Relaxed structures from a DFT study of Sb on Ge's site at the 90° Shockley partial in Ge (Fd-3m)

They can include metastable forms and reference structures, such as a clean host or a free molecule. Learned potentials proposed many of the starting structures, and made any amorphous part.

The defect in the dipole's cell (Ge575Sb, net moment 0.8 μB), relaxed in r2SCAN:
576
Lattice="19.6782 -19.7375 0.0104 21.9969 19.7375 -0.0297 0 0 16.0607" pbc="T T T"
Ge 20.51 -16.855 0.02
Ge 22.789 -16.017 0.015
Ge 15.742 -13.562 0.021
Ge 22.697 -13.559 0.012
Ge 18.059 -12.733 0.019
Ge 24.975 -12.694 0.009
Ge 11.011 -10.288 0.017
Ge 18.024 -10.267 0.014
Ge 24.947 -10.252 0.006
Ge 20.346 -9.449 0.011
Ge 20.374 -6.987 0.01
Ge 27.266 -6.997 -0.002
Ge 15.731 -6.156 0.003
Ge 22.698 -6.165 0.007
Ge 29.573 -6.197 0.02
Ge 8.612 -6.138 0.006
Ge 29.607 -3.753 0.032
Ge 36.328 -3.803 -0.012
Ge 15.831 -3.687 0.002
Ge 22.8 -3.704 0.006
Ge 3.827 -2.874 0.017
Ge 18.203 -2.879 0.003
Ge 25.132 -2.883 -0.001
Ge 18.517 -0.427 0.007
Ge 1.129 0.416 0.034
Ge 20.85 0.416 -0.011
Ge 35.557 2.817 0.03
Ge 7.673 2.919 -0.007
Ge 21.14 2.869 -0.001
Ge 14.356 3.02 0.012
Ge 23.483 3.702 0.003
Ge 37.851 3.71 0.011
Ge 16.658 3.765 -0.001
Ge 30.66 6.094 0.018
Ge 16.72 6.2 0.002
Ge 23.606 6.164 -0.007
Ge 33.006 6.944 -0.001
Ge 19.025 7.006 -0.006
Ge 25.948 6.978 -0.001
Ge 25.981 9.449 -0.008
Ge 12.159 9.456 -0.014
Ge 19.047 9.454 -0.002
Ge 14.458 10.253 0.022
Ge 21.349 10.282 -0.011
Ge 28.311 10.274 0.01
Ge 21.314 12.739 -0.012
Ge 28.288 12.75 -0.009
Ge 16.721 13.501 -0.014
Ge 23.618 13.566 -0.015
Ge 23.522 16.026 -0.015
Ge 18.897 16.832 -0.012
Ge 3.495 -0.412 0.081
Ge 7.949 0.452 0.068
Ge 30.615 3.591 0.082
Ge 14.433 12.684 0.058
Ge 31.92 -3.002 0.166
Ge 13.924 0.642 0.271
Ge 32.486 -0.669 0.713
Ge 11.604 0.651 1.299
Ge 34.799 -0.639 1.738
Ge 11.041 3.002 1.837
Ge 12.197 -6.078 1.942
Ge 12.232 -3.574 1.87
Ge 24.334 0.405 1.938
Ge 8.717 7.067 1.937
Ge 17.062 -16.855 2.035
Ge 19.351 -16.013 2.031
Ge 19.239 -13.556 2.024
Ge 26.125 -13.526 2
Ge 14.512 -12.789 2.025
Ge 21.54 -12.731 2.019
Ge 14.506 -10.293 2.013
Ge 21.504 -10.274 2.015
Ge 28.377 -10.25 1.983
Ge 16.843 -9.459 2.023
Ge 30.69 -9.497 2.002
Ge 9.839 -9.431 2.026
Ge 23.806 -9.44 2.015
Ge 30.682 -7.079 2.011
Ge 16.875 -6.98 2.023
Ge 23.832 -6.99 2.014
Ge 9.844 -6.922 2.009
Ge 19.22 -6.169 2.02
Ge 26.141 -6.173 2.006
Ge 5.031 -3.683 2.03
Ge 19.324 -3.702 2.021
Ge 26.232 -3.721 2.008
Ge 35.224 -3.028 2.016
Ge 21.673 -2.876 2.011
Ge 28.543 -2.918 2.047
Ge 7.353 -2.823 2.039
Ge 14.676 -2.814 1.988
Ge 28.803 -0.458 1.965
Ge 21.962 -0.421 1.989
Ge 17.489 0.424 2.037
Ge 39.372 0.418 1.995
Ge 4.267 2.888 2.015
Ge 17.713 2.881 2.012
Ge 24.652 2.858 1.989
Ge 34.182 3.536 2.013
Ge 27.048 3.647 1.989
Ge 20.033 3.706 2.009
Ge 6.511 3.77 1.979
Ge 13.27 3.899 1.993
Ge 27.129 6.128 1.992
Ge 34.169 6.057 2
Ge 20.145 6.163 2.002
Ge 13.298 6.303 2.008
Ge 29.489 6.927 2.038
Ge 15.608 7.034 2.01
Ge 22.464 6.996 2
Ge 29.508 9.433 2.009
Ge 15.611 9.46 2.024
Ge 22.498 9.458 1.999
Ge 17.903 10.279 2.006
Ge 24.819 10.283 1.998
Ge 17.866 12.721 2.007
Ge 24.794 12.75 1.996
Ge 20.152 13.555 1.998
Ge 27.113 13.587 1.999
Ge 20.053 16.005 1.994
Ge 22.33 16.847 1.992
Ge 22.02 19.309 2.005
Ge 32.971 -6.291 2.107
Ge 15.176 -0.384 2.081
Ge 4.67 0.437 2.086
Ge 31.722 2.755 2.135
Ge 32.959 -3.87 2.172
Ge 7.084 -0.353 2.193
Ge 31.095 0.349 2.426
Ge 11.741 -0.355 3.602
Ge 35.764 0.349 3.838
Ge 11.128 -2.761 3.906
Ge 38.177 -0.441 3.943
Ge 27.657 0.378 3.94
Ge 9.887 3.855 3.859
Ge 9.873 6.277 3.92
Ge 20.521 -16.85 4.036
Ge 22.798 -16.008 4.034
Ge 15.733 -13.582 4.026
Ge 22.693 -13.558 4.026
Ge 18.052 -12.748 4.028
Ge 24.98 -12.728 4.018
Ge 11.009 -10.299 4.026
Ge 18.023 -10.282 4.024
Ge 24.94 -10.285 4.017
Ge 20.344 -9.46 4.023
Ge 27.232 -9.468 3.999
Ge 13.336 -9.425 4.011
Ge 20.375 -6.998 4.021
Ge 27.233 -7.041 4.012
Ge 13.351 -6.92 3.984
Ge 29.543 -6.31 4.015
Ge 22.694 -6.168 4.019
Ge 8.68 -6.052 4.026
Ge 15.713 -6.128 4.028
Ge 29.57 -3.906 4.03
Ge 36.336 -3.777 4.049
Ge 22.797 -3.712 4.014
Ge 15.787 -3.647 4.033
Ge 8.669 -3.53 4.018
Ge 3.797 -2.882 4.027
Ge 18.181 -2.864 4.03
Ge 25.118 -2.888 4.01
Ge 3.476 -0.419 4.035
Ge 25.345 -0.432 3.984
Ge 1.15 0.426 4.014
Ge 20.869 0.415 4.032
Ge 28.162 2.808 4.031
Ge 35.498 2.822 3.989
Ge 14.29 2.909 3.976
Ge 21.161 2.869 4.009
Ge 7.622 3.018 4.013
Ge 16.601 3.713 4.013
Ge 23.509 3.699 3.998
Ge 37.818 3.686 3.998
Ge 16.698 6.166 4.016
Ge 23.62 6.166 4
Ge 33 6.929 4.014
Ge 19.007 6.984 4.008
Ge 25.964 6.982 3.996
Ge 12.16 7.071 4.013
Ge 19.036 9.435 4.008
Ge 12.153 9.489 4.021
Ge 26.001 9.462 3.998
Ge 14.467 10.24 4.041
Ge 21.337 10.272 4.007
Ge 28.338 10.3 4.008
Ge 21.305 12.729 4.006
Ge 28.337 12.796 3.998
Ge 16.719 13.519 4.026
Ge 23.607 13.556 4.001
Ge 23.502 16.013 3.998
Ge 18.901 16.846 4.001
Ge 18.497 -0.411 4.083
Ge 14.033 0.448 4.059
Ge 30.648 6.082 4.076
Ge 14.451 12.659 4.079
Ge 31.799 -3.01 4.188
Ge 30.605 3.577 4.156
Ge 8.05 0.629 4.297
Ge 31.236 -0.658 4.727
Ge 10.36 0.641 5.337
Ge 28.913 -0.651 5.748
Ge 39.353 0.41 5.948
Ge 10.921 2.982 5.867
Ge 17.027 -16.864 6.037
Ge 19.328 -16.026 6.041
Ge 19.227 -13.566 6.039
Ge 26.124 -13.511 6.04
Ge 14.558 -12.739 6.032
Ge 21.531 -12.741 6.036
Ge 14.529 -10.26 6.015
Ge 21.493 -10.285 6.033
Ge 28.385 -10.26 6.001
Ge 23.796 -9.459 6.025
Ge 30.684 -9.464 6.037
Ge 9.837 -9.437 6.033
Ge 16.862 -9.445 6.029
Ge 16.889 -6.976 6.023
Ge 23.814 -7.012 6.027
Ge 30.678 -7.044 6.047
Ge 9.844 -6.932 6.029
Ge 19.231 -6.167 6.027
Ge 26.12 -6.208 6.019
Ge 12.192 -6.086 6.007
Ge 26.178 -3.772 6.022
Ge 5.014 -3.703 6.021
Ge 19.339 -3.706 6.024
Ge 12.219 -3.584 5.979
Ge 28.481 -3.028 6.01
Ge 21.685 -2.876 6.023
Ge 35.17 -2.925 6.033
Ge 7.316 -2.819 6.015
Ge 34.894 -0.457 5.961
Ge 21.98 -0.425 6.031
Ge 24.313 0.42 6.011
Ge 4.274 2.9 6.03
Ge 17.698 2.873 6.021
Ge 24.629 2.872 6.015
Ge 13.231 3.743 5.994
Ge 20.028 3.698 6.01
Ge 27.001 3.687 6.011
Ge 34.32 3.666 6.031
Ge 6.523 3.793 6.042
Ge 34.236 6.143 6.014
Ge 13.267 6.188 6.004
Ge 20.141 6.159 6.014
Ge 27.11 6.156 6.015
Ge 8.733 7.046 5.955
Ge 15.574 6.988 6.026
Ge 22.464 6.986 6.008
Ge 29.462 6.97 6.044
Ge 15.594 9.427 6.045
Ge 22.497 9.448 6.01
Ge 29.498 9.458 6.022
Ge 17.895 10.246 6.018
Ge 24.818 10.269 6.006
Ge 17.87 12.688 6.017
Ge 24.789 12.736 6.004
Ge 20.147 13.556 6.012
Ge 27.104 13.57 6.002
Ge 20.058 16.013 6.011
Ge 22.338 16.852 6.007
Ge 22.04 19.319 5.984
Ge 32.978 -6.273 6.09
Ge 32.955 -3.853 6.145
Ge 14.63 -2.813 6.066
Ge 6.804 -0.382 6.126
Ge 4.501 0.434 6.067
Ge 17.316 0.429 6.091
Ge 31.996 2.797 6.133
Ge 14.891 -0.346 6.198
Ge 32.614 0.383 6.441
Ge 10.227 -0.387 7.614
Ge 27.938 0.335 7.848
Ge 10.85 -2.798 7.912
Ge 36.042 0.378 7.932
Ge 9.89 3.842 7.909
Ge 20.509 -16.855 8.049
Ge 22.789 -16.017 8.046
Ge 15.741 -13.561 8.046
Ge 22.696 -13.559 8.043
Ge 18.058 -12.733 8.048
Ge 24.975 -12.694 8.039
Ge 11.011 -10.287 8.042
Ge 18.023 -10.267 8.043
Ge 24.947 -10.252 8.036
Ge 13.348 -9.448 8.025
Ge 20.345 -9.449 8.041
Ge 27.248 -9.436 8.01
Ge 13.377 -6.96 7.998
Ge 20.373 -6.987 8.04
Ge 27.266 -6.997 8.027
Ge 15.731 -6.156 8.033
Ge 22.697 -6.165 8.036
Ge 29.573 -6.198 8.049
Ge 8.612 -6.137 8.033
Ge 36.323 -3.798 8.015
Ge 8.527 -3.661 8.023
Ge 15.831 -3.687 8.031
Ge 22.8 -3.704 8.035
Ge 3.827 -2.874 8.047
Ge 18.202 -2.879 8.031
Ge 25.132 -2.883 8.027
Ge 18.516 -0.427 8.036
Ge 25.511 -0.438 7.955
Ge 38.345 -0.437 7.991
Ge 20.848 0.416 8.015
Ge 28.201 2.804 7.973
Ge 35.544 2.819 8.029
Ge 7.674 2.919 8.024
Ge 21.138 2.868 8.021
Ge 14.356 3.02 8.042
Ge 30.608 3.597 8.045
Ge 23.479 3.704 8.014
Ge 37.842 3.711 8.031
Ge 16.658 3.764 8.029
Ge 30.657 6.099 8.032
Ge 16.72 6.2 8.033
Ge 23.604 6.165 8.021
Ge 9.866 6.263 7.964
Ge 33.005 6.945 8.015
Ge 12.164 7.036 8.007
Ge 19.025 7.006 8.024
Ge 25.945 6.98 8.019
Ge 12.159 9.457 8.016
Ge 19.047 9.453 8.028
Ge 25.98 9.45 8.02
Ge 21.349 10.283 8.018
Ge 28.309 10.278 8.024
Ge 21.315 12.739 8.018
Ge 28.287 12.753 8.015
Ge 16.72 13.505 8.015
Ge 23.618 13.566 8.014
Ge 23.522 16.026 8.015
Ge 18.895 16.834 8.017
Ge 29.607 -3.753 8.057
Ge 3.495 -0.411 8.111
Ge 1.129 0.416 8.064
Ge 7.95 0.452 8.099
Ge 14.458 10.253 8.053
Ge 14.433 12.685 8.089
Ge 31.919 -3 8.187
Ge 13.924 0.642 8.301
Ge 32.487 -0.663 8.711
Ge 11.604 0.651 9.329
Ge 34.794 -0.635 9.759
Ge 12.233 -3.571 9.9
Ge 11.042 3.002 9.868
Ge 26.125 -13.526 10.03
Ge 21.539 -12.732 10.049
Ge 14.507 -10.288 10.041
Ge 21.503 -10.275 10.045
Ge 28.377 -10.249 10.013
Ge 30.69 -9.496 10.033
Ge 23.805 -9.442 10.045
Ge 30.682 -7.078 10.041
Ge 23.83 -6.992 10.043
Ge 9.845 -6.917 10.037
Ge 19.22 -6.169 10.049
Ge 26.14 -6.176 10.036
Ge 12.199 -6.075 9.971
Ge 26.228 -3.724 10.037
Ge 35.222 -3.024 10.044
Ge 21.67 -2.878 10.04
Ge 14.677 -2.813 10.017
Ge 28.797 -0.465 9.985
Ge 21.956 -0.423 10.016
Ge 24.327 0.401 9.962
Ge 39.37 0.418 10.022
Ge 31.783 2.696 10.034
Ge 4.267 2.888 10.046
Ge 17.715 2.881 10.041
Ge 24.623 2.856 10.009
Ge 34.218 3.547 10.032
Ge 20.036 3.706 10.035
Ge 27.007 3.658 9.975
Ge 6.511 3.77 10.01
Ge 13.271 3.899 10.024
Ge 27.116 6.139 10.021
Ge 34.173 6.067 10.016
Ge 20.144 6.162 10.032
Ge 13.299 6.303 10.039
Ge 15.608 7.034 10.041
Ge 22.462 6.997 10.028
Ge 29.472 6.958 10.03
Ge 8.717 7.067 9.967
Ge 22.498 9.458 10.029
Ge 29.503 9.457 10.029
Ge 17.904 10.279 10.035
Ge 24.818 10.284 10.026
Ge 17.866 12.722 10.035
Ge 24.794 12.751 10.025
Ge 20.152 13.555 10.028
Ge 27.114 13.586 10.027
Ge 20.052 16.005 10.022
Ge 22.33 16.847 10.021
Ge 22.018 19.309 10.034
Ge 17.055 -16.855 10.058
Ge 19.346 -16.013 10.059
Ge 19.237 -13.557 10.053
Ge 14.517 -12.785 10.054
Ge 16.845 -9.458 10.053
Ge 9.842 -9.425 10.05
Ge 16.875 -6.979 10.052
Ge 32.97 -6.285 10.137
Ge 5.032 -3.684 10.06
Ge 19.323 -3.702 10.05
Ge 28.542 -2.925 10.075
Ge 7.353 -2.824 10.069
Ge 15.177 -0.383 10.111
Ge 4.67 0.437 10.117
Ge 17.49 0.424 10.066
Ge 15.611 9.461 10.055
Ge 32.957 -3.862 10.198
Ge 7.084 -0.353 10.224
Ge 31.096 0.319 10.447
Ge 11.742 -0.355 11.633
Ge 11.129 -2.761 11.937
Ge 35.763 0.342 11.865
Ge 9.887 3.855 11.889
Ge 24.979 -12.728 12.049
Ge 24.939 -10.285 12.048
Ge 27.232 -9.467 12.029
Ge 13.348 -9.412 12.042
Ge 27.233 -7.04 12.042
Ge 13.356 -6.91 12.013
Ge 29.543 -6.31 12.046
Ge 22.69 -6.175 12.05
Ge 22.787 -3.721 12.044
Ge 8.669 -3.53 12.048
Ge 25.107 -2.906 12.041
Ge 25.313 -0.454 12.012
Ge 38.179 -0.442 11.972
Ge 27.629 0.321 11.967
Ge 1.149 0.426 12.043
Ge 27.972 2.759 12.048
Ge 35.508 2.814 12.018
Ge 14.293 2.909 12.007
Ge 21.157 2.869 12.039
Ge 7.622 3.018 12.043
Ge 16.604 3.712 12.044
Ge 23.503 3.7 12.029
Ge 37.824 3.687 12.028
Ge 16.698 6.165 12.047
Ge 23.614 6.167 12.031
Ge 9.873 6.277 11.95
Ge 19.008 6.984 12.038
Ge 25.957 6.987 12.027
Ge 33.042 6.962 12.041
Ge 12.16 7.071 12.043
Ge 19.036 9.435 12.038
Ge 25.999 9.467 12.028
Ge 21.338 10.272 12.038
Ge 28.336 10.304 12.038
Ge 21.305 12.729 12.036
Ge 28.336 12.799 12.029
Ge 23.607 13.555 12.031
Ge 23.502 16.013 12.028
Ge 18.902 16.845 12.031
Ge 20.517 -16.85 12.065
Ge 22.795 -16.009 12.064
Ge 15.732 -13.582 12.056
Ge 22.692 -13.559 12.056
Ge 18.052 -12.749 12.059
Ge 11.019 -10.272 12.056
Ge 18.022 -10.283 12.055
Ge 20.343 -9.463 12.053
Ge 20.372 -7.002 12.051
Ge 8.681 -6.051 12.057
Ge 15.717 -6.123 12.058
Ge 29.57 -3.904 12.061
Ge 36.337 -3.778 12.076
Ge 15.789 -3.643 12.063
Ge 3.798 -2.884 12.058
Ge 18.182 -2.862 12.06
Ge 3.476 -0.42 12.065
Ge 18.498 -0.41 12.114
Ge 14.034 0.448 12.089
Ge 20.869 0.415 12.062
Ge 30.655 6.25 12.093
Ge 12.152 9.489 12.052
Ge 14.466 10.242 12.071
Ge 14.449 12.663 12.109
Ge 16.719 13.518 12.054
Ge 31.8 -3.008 12.221
Sb 30.589 3.572 12.215
Ge 8.05 0.629 12.328
Ge 31.232 -0.654 12.767
Ge 10.36 0.641 13.367
Ge 28.911 -0.648 13.791
Ge 10.922 2.982 13.897
Ge 14.531 -10.257 14.048
Ge 28.384 -10.259 14.032
Ge 12.193 -6.084 14.039
Ge 12.22 -3.582 14.011
Ge 28.482 -3.029 14.043
Ge 7.316 -2.82 14.046
Ge 34.915 -0.471 13.994
Ge 24.308 0.415 14.046
Ge 39.352 0.409 13.979
Ge 13.232 3.743 14.024
Ge 20.031 3.698 14.045
Ge 13.267 6.188 14.034
Ge 20.141 6.159 14.045
Ge 27.102 6.162 14.044
Ge 8.732 7.046 13.986
Ge 22.464 6.985 14.042
Ge 22.497 9.448 14.041
Ge 17.895 10.246 14.048
Ge 24.818 10.27 14.04
Ge 17.87 12.687 14.046
Ge 24.789 12.736 14.036
Ge 20.148 13.555 14.042
Ge 27.105 13.567 14.036
Ge 20.058 16.013 14.042
Ge 22.339 16.852 14.038
Ge 22.04 19.319 14.014
Ge 17.027 -16.865 14.072
Ge 19.328 -16.027 14.072
Ge 19.227 -13.567 14.07
Ge 26.123 -13.51 14.07
Ge 14.564 -12.736 14.065
Ge 21.531 -12.742 14.067
Ge 21.493 -10.285 14.064
Ge 23.796 -9.459 14.055
Ge 30.684 -9.463 14.068
Ge 9.84 -9.434 14.069
Ge 16.864 -9.444 14.061
Ge 16.89 -6.975 14.055
Ge 23.814 -7.012 14.058
Ge 30.679 -7.043 14.078
Ge 9.845 -6.929 14.061
Ge 32.978 -6.27 14.121
Ge 19.231 -6.167 14.058
Ge 26.12 -6.208 14.051
Ge 26.178 -3.773 14.054
Ge 5.014 -3.705 14.053
Ge 19.338 -3.707 14.055
Ge 21.684 -2.878 14.055
Ge 35.179 -2.935 14.065
Ge 14.632 -2.812 14.097
Ge 21.976 -0.426 14.064
Ge 4.5 0.433 14.097
Ge 17.318 0.429 14.123
Ge 4.272 2.9 14.059
Ge 17.701 2.873 14.054
Ge 24.606 2.869 14.054
Ge 26.97 3.692 14.079
Ge 34.378 3.677 14.077
Ge 6.522 3.793 14.072
Ge 34.24 6.152 14.057
Ge 15.574 6.989 14.056
Ge 29.452 6.989 14.106
Ge 15.594 9.428 14.074
Ge 29.495 9.475 14.06
Ge 32.956 -3.848 14.18
Ge 6.803 -0.383 14.156
Ge 14.892 -0.345 14.229
Ge 32.104 2.749 14.326
Ge 32.638 0.331 14.498
Ge 10.227 -0.387 15.645
Ge 10.85 -2.798 15.943
Ge 27.936 0.335 15.89
Ge 9.889 3.842 15.938
Ge 27.248 -9.436 16.041
Ge 13.377 -6.961 16.03
Ge 25.51 -0.438 15.991
Ge 38.349 -0.438 16.024
Ge 36.047 0.376 15.97
Ge 28.205 2.801 16.019
Ge 9.865 6.263 15.994
Ge 12.164 7.036 16.037
Ge 13.348 -9.449 16.058
Ge 8.527 -3.662 16.055
